Relaxed structures from a DFT study of interstitial H at the coherent twin boundary on (111) in BN (F-43m)

They can include metastable forms and reference structures, such as a clean host or a free molecule. Learned potentials proposed many of the starting structures, and made any amorphous part.

A guest at one site (B192HN192, charge +1), relaxed in r2SCAN:
385
Lattice="7.6573 -4.4209 0 0 8.8419 0 0 0 33.382" pbc="T T T"
N 7.651 -4.416 1.544
N 3.821 -2.206 1.542
N 6.375 -2.206 1.544
N 2.545 0.005 1.543
N 5.098 0.005 1.543
N 7.651 0.005 1.544
N 1.27 2.215 1.544
N 3.822 2.215 1.544
N 6.374 2.215 1.544
N 2.546 4.425 1.543
N 5.098 4.425 1.544
N 1.269 6.636 1.543
B 5.097 -2.942 2.053
B 7.651 -2.942 2.056
B 1.269 -0.732 2.054
B 3.822 -0.732 2.053
B 6.374 -0.732 2.056
B 2.545 1.478 2.055
B 5.098 1.478 2.056
B 7.65 1.479 2.055
B 1.269 3.689 2.056
B 3.822 3.688 2.056
B 6.374 3.688 2.056
B 2.545 5.899 2.053
N 5.094 -2.94 3.626
N 7.649 -2.942 3.632
N 1.269 -0.732 3.631
N 3.82 -0.731 3.628
N 6.374 -0.731 3.631
N 2.544 1.478 3.632
N 5.097 1.478 3.632
N 7.65 1.48 3.632
N 1.269 3.69 3.632
N 3.82 3.689 3.631
N 6.373 3.689 3.632
N 2.544 5.9 3.628
B 6.367 -3.675 4.135
B 2.547 -1.47 4.135
B 5.096 -1.467 4.138
B 7.65 -1.467 4.143
B 1.269 0.742 4.14
B 3.82 0.742 4.141
B 6.373 0.743 4.143
B 2.544 2.952 4.143
B 5.096 2.951 4.143
B 7.65 2.953 4.14
B 1.268 5.163 4.141
B 3.819 5.163 4.138
N 6.36 -3.671 5.705
N 2.549 -1.471 5.715
N 5.095 -1.464 5.714
N 7.649 -1.465 5.719
N 1.267 0.738 5.727
N 3.818 0.739 5.72
N 6.374 0.745 5.719
N 2.543 2.95 5.719
N 5.094 2.951 5.719
N 7.652 2.956 5.727
N 1.269 5.166 5.72
N 3.816 5.163 5.714
B 7.632 -4.406 6.198
B 3.827 -2.209 6.227
B 6.367 -2.192 6.225
B 2.55 -0.006 6.219
B 5.1 0.009 6.229
B 7.65 0.01 6.234
B 1.267 2.217 6.234
B 3.817 2.213 6.234
B 6.372 2.216 6.234
B 2.543 4.422 6.229
B 5.082 4.425 6.225
B 1.28 6.638 6.219
N 7.453 -4.302 7.744
N 3.837 -2.214 7.808
N 6.353 -2.166 7.801
N 2.58 -0.016 7.809
N 5.111 0.015 7.804
N 7.656 0.015 7.807
N 1.262 2.208 7.805
N 3.816 2.205 7.807
N 6.377 2.225 7.805
N 2.543 4.409 7.804
N 5.053 4.424 7.801
N 1.305 6.617 7.809
B 5.096 -2.942 8.334
B 7.601 -2.869 8.32
B 3.891 -0.743 8.342
B 6.378 -0.712 8.333
B 2.546 1.476 8.347
B 5.1 1.479 8.335
B 7.652 1.479 8.347
B 1.269 3.687 8.335
B 3.806 3.675 8.333
B 6.286 3.694 8.32
B 2.59 5.845 8.342
B 1.661 -0.958 8.449
H 0.462 -0.266 8.371
N 5.11 -2.95 9.907
N 1.339 -0.773 9.905
N 3.856 -0.74 9.913
N 6.391 -0.735 9.908
N 0.001 1.471 9.894
N 2.558 1.467 9.911
N 5.112 1.473 9.908
N 1.281 3.679 9.908
N 3.833 3.676 9.908
N 6.384 3.685 9.894
N 0.009 5.894 9.911
N 2.569 5.874 9.913
B 7.648 -4.415 10.427
B 3.845 -2.219 10.447
B 6.383 -2.21 10.439
B 5.125 0.001 10.445
B 1.281 2.209 10.437
B 3.839 2.209 10.441
B 6.386 2.208 10.437
B 0.007 4.414 10.441
B 2.562 4.404 10.445
B 5.105 4.42 10.439
B 2.594 0.009 10.459
B 1.29 6.592 10.459
N 3.838 -2.215 11.993
N 6.389 -2.214 11.989
N 0.014 -0.008 11.973
N 2.567 -0.004 11.994
N 5.117 -0.002 11.994
N 1.283 2.205 11.988
N 3.838 2.206 11.992
N 6.39 2.209 11.988
N 0.009 4.416 11.992
N 2.561 4.413 11.994
N 5.113 4.417 11.989
N 1.287 6.622 11.994
B 6.388 -3.687 12.515
B 2.565 -1.48 12.524
B 5.115 -1.477 12.523
B 1.287 0.735 12.517
B 3.843 0.735 12.526
B 6.391 0.733 12.522
B 0.008 2.943 12.52
B 2.561 2.941 12.522
B 5.113 2.944 12.52
B 1.285 5.147 12.526
B 3.837 5.152 12.523
B 0.008 7.361 12.517
N 6.391 -3.689 14.067
N 2.561 -1.478 14.072
N 5.113 -1.478 14.072
N 1.284 0.732 14.068
N 3.838 0.733 14.074
N 6.39 0.734 14.072
N 0.008 2.943 14.071
N 2.56 2.942 14.072
N 5.113 2.944 14.071
N 1.284 5.153 14.074
N 3.837 5.153 14.072
N 0.008 7.365 14.068
B 5.113 -2.951 14.599
B 1.284 -0.741 14.599
B 3.837 -0.741 14.602
B 6.389 -0.74 14.601
B 0.008 1.47 14.598
B 2.56 1.47 14.6
B 5.113 1.471 14.602
B 1.284 3.679 14.602
B 3.836 3.68 14.601
B 6.389 3.68 14.598
B 0.008 5.891 14.6
B 2.561 5.89 14.602
N 5.112 -2.951 16.152
N 1.283 -0.74 16.152
N 3.836 -0.74 16.153
N 6.388 -0.74 16.153
N 0.007 1.47 16.152
N 2.559 1.47 16.153
N 5.112 1.471 16.153
N 1.283 3.68 16.153
N 3.835 3.681 16.153
N 6.388 3.681 16.152
N 0.007 5.892 16.153
N 2.559 5.891 16.153
B 3.835 -2.214 16.68
B 6.388 -2.214 16.68
B 0.006 -0.003 16.679
B 2.559 -0.003 16.68
B 5.112 -0.003 16.68
B 1.282 2.207 16.68
B 3.835 2.207 16.68
B 6.388 2.208 16.68
B 0.006 4.418 16.68
B 2.559 4.418 16.68
B 5.112 4.418 16.68
B 1.283 6.629 16.68
N 3.834 -2.213 18.234
N 6.387 -2.213 18.234
N 0.005 -0.002 18.234
N 2.558 -0.003 18.234
N 5.11 -0.002 18.235
N 1.281 2.208 18.234
N 3.834 2.208 18.235
N 6.386 2.208 18.234
N 0.005 4.419 18.235
N 2.558 4.418 18.235
N 5.11 4.418 18.234
N 1.282 6.629 18.234
B 6.386 -3.686 18.76
B 2.557 -1.476 18.76
B 5.11 -1.476 18.76
B 1.281 0.734 18.76
B 3.834 0.735 18.76
B 6.386 0.735 18.76
B 0.005 2.945 18.76
B 2.557 2.945 18.76
B 5.11 2.945 18.76
B 1.281 5.156 18.76
B 3.834 5.155 18.76
B 0.005 7.366 18.76
N 6.385 -3.686 20.317
N 2.556 -1.475 20.317
N 5.109 -1.475 20.317
N 1.28 0.735 20.317
N 3.832 0.735 20.317
N 6.385 0.735 20.317
N 0.004 2.946 20.317
N 2.556 2.946 20.317
N 5.109 2.946 20.317
N 1.28 5.156 20.317
N 3.833 5.156 20.317
N 0.004 7.367 20.317
B 5.108 -2.949 20.84
B 1.28 -0.738 20.841
B 3.832 -0.738 20.841
B 6.385 -0.738 20.841
B 0.003 1.472 20.84
B 2.556 1.472 20.841
B 5.108 1.472 20.841
B 1.28 3.683 20.841
B 3.832 3.683 20.841
B 6.385 3.683 20.84
B 0.003 5.893 20.841
B 2.556 5.893 20.841
N 5.107 -2.948 22.399
N 1.279 -0.738 22.399
N 3.831 -0.738 22.399
N 6.383 -0.738 22.399
N 0.002 1.473 22.399
N 2.555 1.473 22.399
N 5.107 1.473 22.399
N 1.279 3.683 22.399
N 3.831 3.683 22.399
N 6.383 3.683 22.399
N 0.002 5.894 22.399
N 2.555 5.894 22.399
B 3.831 -2.211 22.921
B 6.383 -2.211 22.921
B 0.002 -0.001 22.921
B 2.554 -0.001 22.921
B 5.107 -0.001 22.921
B 1.278 2.21 22.921
B 3.831 2.21 22.921
B 6.383 2.21 22.921
B 0.002 4.42 22.921
B 2.554 4.42 22.921
B 5.107 4.42 22.921
B 1.278 6.631 22.921
N 3.83 -2.21 24.482
N 6.382 -2.21 24.482
N 0.001 0 24.482
N 2.553 0 24.482
N 5.106 0 24.482
N 1.277 2.211 24.482
N 3.83 2.211 24.482
N 6.382 2.211 24.482
N 0.001 4.421 24.482
N 2.553 4.421 24.482
N 5.106 4.421 24.482
N 1.277 6.632 24.482
B 6.382 -3.684 25.007
B 2.553 -1.473 25.007
B 5.105 -1.473 25.007
B 1.277 0.737 25.007
B 3.829 0.737 25.007
B 6.382 0.737 25.007
B 0 2.948 25.007
B 2.553 2.948 25.007
B 5.105 2.948 25.007
B 1.277 5.158 25.007
B 3.829 5.158 25.007
B 0 7.369 25.007
N 6.38 -3.683 26.583
N 2.552 -1.473 26.583
N 5.104 -1.473 26.583
N 1.275 0.738 26.583
N 3.828 0.738 26.583
N 6.38 0.738 26.583
N -0.001 2.948 26.583
N 2.552 2.948 26.583
N 5.104 2.948 26.583
N 7.657 2.948 26.583
N 1.275 5.159 26.583
N 3.828 5.159 26.583
B 7.656 -4.42 27.104
B 3.828 -2.209 27.104
B 6.38 -2.209 27.104
B 2.551 0.001 27.104
B 5.104 0.001 27.104
B 7.656 0.001 27.104
B 1.275 2.212 27.104
B 3.828 2.212 27.104
B 6.38 2.212 27.104
B 2.551 4.422 27.104
B 5.104 4.422 27.104
B 1.275 6.633 27.104
N 7.655 -4.419 28.669
N 3.826 -2.209 28.669
N 6.379 -2.209 28.669
N 2.55 0.002 28.669
N 5.103 0.002 28.669
N 7.655 0.002 28.669
N 1.274 2.212 28.669
N 3.826 2.212 28.669
N 6.379 2.212 28.669
N 2.55 4.423 28.669
N 5.103 4.423 28.669
N 1.274 6.633 28.669
B 5.102 -2.945 29.186
B 7.655 -2.945 29.186
B 1.274 -0.735 29.186
B 3.826 -0.735 29.186
B 6.378 -0.735 29.186
B 2.55 1.476 29.186
B 5.102 1.476 29.186
B 7.655 1.476 29.186
B 1.274 3.686 29.186
B 3.826 3.686 29.186
B 6.378 3.686 29.186
B 2.55 5.897 29.186
N 5.101 -2.945 30.754
N 7.654 -2.944 30.754
N 1.272 -0.734 30.754
N 3.825 -0.734 30.754
N 6.377 -0.734 30.754
N 2.549 1.476 30.754
N 5.101 1.476 30.754
N 7.654 1.476 30.754
N 1.272 3.687 30.754
N 3.825 3.687 30.754
N 6.377 3.687 30.754
N 2.549 5.897 30.754
B 6.377 -3.681 31.269
B 2.548 -1.471 31.269
B 5.101 -1.471 31.269
B 7.653 -1.471 31.269
B 1.272 0.74 31.269
B 3.825 0.74 31.269
B 6.377 0.74 31.269
B 2.548 2.95 31.269
B 5.101 2.95 31.269
B 7.653 2.95 31.269
B 1.272 5.161 31.269
B 3.825 5.161 31.269
N 6.376 -3.68 32.839
N 2.547 -1.47 32.839
N 5.1 -1.47 32.839
N 7.652 -1.47 32.84
N 1.271 0.741 32.839
N 3.823 0.74 32.839
N 6.376 0.741 32.839
N 2.547 2.951 32.839
N 5.1 2.951 32.84
N 7.652 2.951 32.839
N 1.271 5.161 32.839
N 3.823 5.161 32.839
B 7.652 -4.417 33.353
B 3.823 -2.206 33.352
B 6.376 -2.206 33.353
B 2.547 0.004 33.352
B 5.099 0.004 33.353
B 7.652 0.004 33.353
B 1.271 2.214 33.353
B 3.823 2.214 33.353
B 6.375 2.214 33.353
B 2.547 4.425 33.353
B 5.099 4.425 33.353
B 1.27 6.635 33.352

A guest at one site (B192HN192, charge +1), relaxed in r2SCAN:
385
Lattice="7.6573 -4.4209 0 0 8.8419 0 0 0 33.382" pbc="T T T"
N 3.833 -2.214 1.535
N 6.385 -2.212 1.535
N 0.005 -0.002 1.534
N 2.557 -0.003 1.533
N 5.109 -0.002 1.534
N 1.28 2.209 1.533
N 3.834 2.209 1.533
N 6.386 2.209 1.535
N 0.004 4.419 1.535
N 2.557 4.419 1.534
N 5.11 4.419 1.535
N 1.281 6.628 1.535
B 5.109 -2.95 2.047
B 3.834 -0.741 2.044
B 6.385 -0.738 2.046
B 0.003 1.472 2.044
B 2.557 1.471 2.041
B 5.111 1.472 2.044
B 1.28 3.683 2.044
B 3.834 3.683 2.043
B 6.387 3.683 2.045
B 0.005 5.892 2.047
B 2.557 5.891 2.045
B 1.28 8.101 2.043
N 5.11 -2.95 3.623
N 3.835 -0.742 3.617
N 6.385 -0.739 3.621
N 0.003 1.472 3.617
N 2.558 1.471 3.613
N 5.113 1.472 3.617
N 1.28 3.683 3.617
N 3.836 3.683 3.617
N 6.388 3.683 3.62
N 0.005 5.892 3.623
N 2.557 5.89 3.62
N 1.281 8.1 3.617
B 6.385 -3.686 4.134
B 5.111 -1.478 4.134
B 1.278 0.732 4.116
B 3.838 0.732 4.116
B 6.388 0.734 4.134
B 0.001 2.947 4.124
B 2.558 2.949 4.116
B 5.115 2.948 4.123
B 1.281 5.156 4.134
B 3.834 5.156 4.134
B 0.005 7.365 4.134
B 2.558 7.36 4.123
N 6.386 -3.687 5.713
N 5.112 -1.477 5.713
N 1.279 0.731 5.689
N 3.839 0.731 5.688
N 6.388 0.733 5.713
N 0.002 2.947 5.702
N 2.559 2.949 5.689
N 5.117 2.948 5.699
N 1.282 5.156 5.713
N 3.834 5.155 5.712
N 0.005 7.366 5.712
N 2.558 7.358 5.699
B 3.837 -2.215 6.229
B 6.385 -2.216 6.229
B 2.559 -0.025 6.163
B 5.117 -0.007 6.224
B 1.268 2.215 6.163
B 3.854 2.218 6.163
B 6.389 2.206 6.229
B 0.007 4.421 6.229
B 2.557 4.425 6.224
B 5.109 4.421 6.228
B 7.656 4.415 6.224
B 1.279 6.628 6.228
N 3.833 -2.208 7.802
N 6.393 -2.215 7.804
N 0.003 -0.002 7.802
N 2.562 -0.006 7.763
N 5.113 -0.004 7.801
N 1.292 2.202 7.766
N 3.839 2.205 7.763
N 6.382 2.206 7.802
N 0.01 4.413 7.804
N 2.556 4.42 7.802
N 5.105 4.415 7.802
N 1.282 6.635 7.802
B 2.587 1.454 7.882
B 7.655 -2.961 8.332
B 5.109 -2.95 8.333
B 3.847 -0.74 8.329
B 6.39 -0.742 8.335
B 5.118 1.46 8.329
B 1.287 3.693 8.332
B 3.826 3.693 8.328
B 6.38 3.679 8.334
B 0.004 5.893 8.333
B 2.556 5.899 8.334
B 1.267 8.103 8.328
H 2.237 1.655 9.213
N 5.104 -2.946 9.908
N 1.28 -0.731 9.908
N 3.822 -0.73 9.908
N 6.378 -0.735 9.909
N 0.007 1.478 9.919
N 5.096 1.477 9.908
N 7.656 1.474 9.908
N 1.276 3.676 9.919
N 3.825 3.679 9.908
N 6.382 3.686 9.909
N 2.552 5.893 9.909
N 2.538 1.482 10.146
B 7.656 -4.42 10.446
B 6.374 -2.206 10.445
B 5.101 0.003 10.442
B 7.65 0.004 10.445
B 6.382 2.214 10.442
B 2.551 4.422 10.446
B 5.108 4.424 10.442
B 1.275 6.628 10.442
B 3.826 6.63 10.442
B 2.546 -0.032 10.486
B 1.226 2.24 10.545
B 3.853 2.232 10.486
N 7.655 -4.419 12
N 6.374 -2.206 12.001
N 2.548 -0.011 12.025
N 5.1 0.003 11.998
N 7.65 0.004 12.001
N 3.837 2.22 12.025
N 6.379 2.214 11.998
N 2.55 4.422 12
N 5.103 4.424 11.998
N 1.273 6.632 11.998
N 3.825 6.632 11.998
N 1.249 2.226 12.053
B 6.377 -3.68 12.529
B 5.099 -1.472 12.529
B 3.83 0.736 12.542
B 6.377 0.742 12.529
B 7.655 2.948 12.528
B 5.109 2.954 12.541
B 1.271 5.16 12.529
B 3.827 5.16 12.528
B 2.549 7.361 12.541
B 7.638 -1.462 12.555
B 1.265 0.734 12.551
B 2.549 2.959 12.551
N 6.378 -3.681 14.083
N 5.099 -1.471 14.083
N 7.645 -1.466 14.096
N 1.271 0.737 14.092
N 3.826 0.739 14.088
N 6.376 0.741 14.083
N 7.655 2.949 14.082
N 2.55 2.952 14.092
N 5.106 2.952 14.088
N 1.272 5.16 14.083
N 3.826 5.16 14.082
N 2.549 7.366 14.088
B 5.101 -2.945 14.611
B 7.65 -2.944 14.617
B 3.825 -0.737 14.614
B 6.373 -0.732 14.617
B 2.549 1.476 14.617
B 5.103 1.477 14.614
B 7.653 1.476 14.611
B 1.27 3.689 14.617
B 3.828 3.689 14.616
B 6.38 3.688 14.613
B 2.549 5.895 14.613
B 1.272 8.104 14.616
N 5.102 -2.945 16.164
N 7.653 -2.945 16.167
N 3.825 -0.735 16.165
N 6.375 -0.733 16.167
N 2.549 1.476 16.166
N 5.102 1.476 16.165
N 7.654 1.476 16.164
N 1.272 3.687 16.167
N 3.827 3.687 16.166
N 6.379 3.687 16.165
N 2.549 5.895 16.165
N 1.273 8.106 16.166
B 7.654 -4.419 16.692
B 3.826 -2.209 16.691
B 6.377 -2.208 16.692
B 2.549 0.001 16.692
B 5.101 0.003 16.693
B 7.653 0.003 16.692
B 1.273 2.213 16.692
B 3.826 2.213 16.692
B 6.379 2.213 16.691
B 2.55 4.423 16.692
B 5.103 4.424 16.691
B 1.273 6.632 16.691
N 7.655 -4.419 18.245
N 3.826 -2.209 18.244
N 6.378 -2.209 18.245
N 2.55 0.002 18.245
N 5.102 0.002 18.245
N 7.655 0.002 18.245
N 1.274 2.212 18.245
N 3.826 2.212 18.245
N 6.379 2.212 18.244
N 2.55 4.423 18.245
N 5.103 4.423 18.245
N 1.274 6.633 18.245
B 6.379 -3.682 18.769
B 2.55 -1.472 18.769
B 5.102 -1.472 18.769
B 7.655 -1.472 18.769
B 1.274 0.738 18.769
B 3.826 0.739 18.77
B 6.379 0.739 18.769
B 2.55 2.949 18.769
B 5.103 2.949 18.769
B 7.655 2.949 18.769
B 1.274 5.159 18.769
B 3.827 5.159 18.769
N 6.38 -3.683 20.325
N 2.551 -1.472 20.325
N 5.103 -1.472 20.325
N 7.656 -1.472 20.325
N 1.275 0.738 20.325
N 3.827 0.738 20.325
N 6.379 0.738 20.325
N 2.551 2.949 20.325
N 5.103 2.949 20.325
N 7.656 2.948 20.325
N 1.275 5.159 20.325
N 3.827 5.159 20.325
B 5.104 -2.946 20.847
B 7.656 -2.946 20.847
B 1.275 -0.736 20.847
B 3.827 -0.736 20.847
B 6.38 -0.736 20.847
B 2.551 1.475 20.848
B 5.103 1.475 20.847
B 7.656 1.475 20.847
B 1.275 3.685 20.847
B 3.827 3.685 20.847
B 6.38 3.685 20.847
B 2.551 5.896 20.847
N 5.104 -2.946 22.405
N 1.276 -0.736 22.405
N 3.828 -0.736 22.405
N 6.38 -0.736 22.405
N -0.001 1.474 22.405
N 2.552 1.474 22.405
N 5.104 1.474 22.405
N 1.275 3.685 22.405
N 3.828 3.685 22.405
N 6.38 3.685 22.405
N -0.001 5.895 22.405
N 2.552 5.895 22.405
B 3.828 -2.21 22.926
B 6.381 -2.21 22.926
B 0 0.001 22.926
B 2.552 0.001 22.926
B 5.104 0.001 22.926
B 1.276 2.211 22.926
B 3.828 2.211 22.926
B 6.381 2.211 22.926
B -0.001 4.422 22.926
B 2.552 4.422 22.926
B 5.104 4.422 22.926
B 1.276 6.632 22.926
N 3.829 -2.21 24.485
N 6.381 -2.21 24.485
N 0 0 24.485
N 2.553 0 24.485
N 5.105 0 24.485
N 1.276 2.211 24.485
N 3.829 2.211 24.485
N 6.381 2.211 24.485
N 0 4.421 24.485
N 2.553 4.421 24.485
N 5.105 4.421 24.485
N 1.276 6.632 24.485
B 6.381 -3.684 25.009
B 2.553 -1.473 25.009
B 5.105 -1.473 25.009
B 1.277 0.737 25.009
B 3.829 0.737 25.009
B 6.381 0.737 25.009
B 0 2.947 25.009
B 2.553 2.947 25.009
B 5.105 2.947 25.009
B 1.277 5.158 25.009
B 3.829 5.158 25.009
B 0 7.368 25.009
N 6.382 -3.684 26.583
N 2.553 -1.474 26.583
N 5.106 -1.474 26.583
N 1.277 0.737 26.583
N 3.83 0.737 26.583
N 6.382 0.737 26.583
N 0.001 2.947 26.583
N 2.553 2.947 26.583
N 5.106 2.947 26.583
N 1.277 5.158 26.583
N 3.83 5.158 26.583
N 0.001 7.368 26.583
B 3.83 -2.211 27.104
B 6.382 -2.211 27.104
B 0.001 0 27.104
B 2.554 0 27.104
B 5.106 0 27.104
B 1.277 2.21 27.104
B 3.83 2.21 27.104
B 6.382 2.21 27.104
B 0.001 4.421 27.104
B 2.554 4.421 27.104
B 5.106 4.421 27.104
B 1.277 6.631 27.104
N 3.831 -2.211 28.667
N 6.383 -2.211 28.667
N 0.002 -0.001 28.667
N 2.554 -0.001 28.667
N 5.107 -0.001 28.667
N 1.278 2.21 28.667
N 3.831 2.21 28.667
N 6.383 2.21 28.667
N 0.002 4.42 28.667
N 2.554 4.42 28.667
N 5.107 4.42 28.667
N 1.278 6.631 28.667
B 5.107 -2.948 29.183
B 1.278 -0.738 29.183
B 3.831 -0.738 29.183
B 6.383 -0.738 29.183
B 0.002 1.473 29.183
B 2.555 1.473 29.183
B 5.107 1.473 29.183
B 1.278 3.683 29.183
B 3.831 3.683 29.183
B 6.383 3.683 29.183
B 0.002 5.894 29.183
B 2.555 5.894 29.183
N 5.108 -2.948 30.749
N 1.279 -0.738 30.749
N 3.831 -0.738 30.749
N 6.384 -0.738 30.749
N 0.003 1.473 30.749
N 2.555 1.472 30.749
N 5.108 1.473 30.749
N 1.279 3.683 30.749
N 3.831 3.683 30.749
N 6.384 3.683 30.749
N 0.003 5.893 30.749
N 2.555 5.893 30.749
B 6.384 -3.685 31.263
B 2.555 -1.475 31.263
B 5.108 -1.475 31.263
B 1.279 0.736 31.263
B 3.832 0.736 31.263
B 6.384 0.736 31.263
B 0.003 2.946 31.263
B 2.555 2.946 31.263
B 5.108 2.946 31.263
B 1.279 5.156 31.263
B 3.832 5.156 31.263
B 0.003 7.367 31.263
N 6.385 -3.686 32.832
N 2.556 -1.476 32.832
N 5.108 -1.475 32.832
N 1.28 0.735 32.832
N 3.832 0.735 32.832
N 6.385 0.735 32.832
N 0.003 2.946 32.833
N 2.556 2.946 32.832
N 5.109 2.946 32.832
N 1.28 5.156 32.832
N 3.832 5.156 32.832
N 0.004 7.367 32.832
B 3.832 -2.213 33.345
B 6.384 -2.212 33.345
B 0.004 -0.002 33.344
B 2.556 -0.002 33.344
B 5.109 -0.002 33.344
B 1.28 2.209 33.344
B 3.833 2.209 33.344
B 6.385 2.209 33.345
B 0.003 4.419 33.345
B 2.556 4.419 33.344
B 5.109 4.419 33.345
B 1.28 6.629 33.345
